Relaxed crystal structures

KNb5O13 (Pbcm), relaxed in r2SCAN:
{"group": "Pbcm", "cell": {"a": 5.692, "b": 10.78, "c": 16.809}, "sites": [["K", "4d", 0.212, 0.1737, 0.25], ["Nb", "4c", 0.3241, 0.25, 0], ["Nb", "8e", 0.1671, 0.5652, 0.0766], ["Nb", "8e", 0.3409, 0.6327, 0.6369], ["O", "4d", 0.3683, 0.8456, 0.25], ["O", "8e", 0.0909, 0.5169, 0.6364], ["O", "8e", 0.1285, 0.7181, 0.1269], ["O", "8e", 0.1288, 0.1069, 0.5039], ["O", "8e", 0.3571, 0.6232, 0.5125], ["O", "8e", 0.4058, 0.2474, 0.1101], ["O", "8e", 0.4078, 0.0047, 0.6364]]}
